Ca4Hf3RuO12 (P4/mmm)

This crystal was modelled from Ba4Hf3TiO12 (Amm2; itself a constructed crystal) by replacing Ti by Ru, then replacing Ba by Ca.

Method
VASP relaxed the cell in r2SCAN, with PBE PAW potentials (O, Ca_sv, Ru_pv, Hf_pv), a 520 eV cutoff, Gaussian smearing of 0.1 eV. A copy was also relaxed with PBEsol (VASP) and the machine-learned potential SevenNet-0.

Computing times, on virtual CPUs of a shared Intel Xeon server
Method | k-points | One run
r2SCAN (VASP) | 2×8×8 | not given
PBEsol (VASP) | 2×8×8 | not given
HSE06 (VASP) | 1×5×5 | not given
SevenNet-0 | n/a | under 1 s on 1 CPU
PBEsol+DMFT (w2dynamics) | 8×8×2 | 12 min on 8 CPUs
One run is the wall time to compute the 20-atom cell from scratch, at fixed geometry with those k-points, plus any analysis of its bands, orbitals and charges, which differs between methods. DMFT's k-points and times are for primitive cells, which can have fewer atoms, and one run covers its bands and all the iterations of its loop.

A machine-learned potential finds that this structure, once disturbed, distorts and gains at least 93 meV per atom. r2SCAN tends to overstate a metal's moments. The density of states is a broadened average over interpolated bands, and can be 20% or more from the value at the Fermi level itself. The spins were started parallel, and another order may lie lower.

Properties
Method | Formation energy (eV/atom) | Spin moment per atom (μB) | Volume per atom (Å³) | Density of states within 0.4 eV of E_F (states/eV per atom)
r2SCAN | −3.174 | 0.11 | 13.08 | 0.10
PBEsol | −2.951 | 0.09 | 12.96 | 0.17
SevenNet-0 | −2.877 | n/a | 13.44 | n/a

It has no band gap in r2SCAN, and the states at the Fermi level are mainly Ru d and O p. Dynamical mean-field theory (PBEsol+DMFT in w2dynamics; U = 4.8 eV and J = 0.62 eV on Ru d; a static U of 8 eV on O p) describes the paramagnet at 600 K. Such results depend on U and J, and some true Mott insulators stay metals. The paramagnet is a metal whose quasiparticles are damped, so its mass enhancement is rough. It has a mass enhancement of 3.7 and unscreened d moments of up to 1.4 μB.

Stability
At 0 K, SevenNet-0 finds it unstable, with imaginary vibration at the zone centre (down to 146i cm⁻¹).

Structure
The crystal is tetragonal, P4/mmm (No. 123), with a = 4.031 Å, c = 16.097 Å. Its sites are O 2g (0, 0, 0.1268), 2g (0, 0, 0.3795), 2f (0, 1/2, 0), 2e (0, 1/2, 1/2), 4i (0, 1/2, 0.2526); Ru 1b (0, 0, 1/2); Ca 2h (1/2, 1/2, 0.1274), 2h (1/2, 1/2, 0.3829); Hf 1a (0, 0, 0), 2g (0, 0, 0.2530).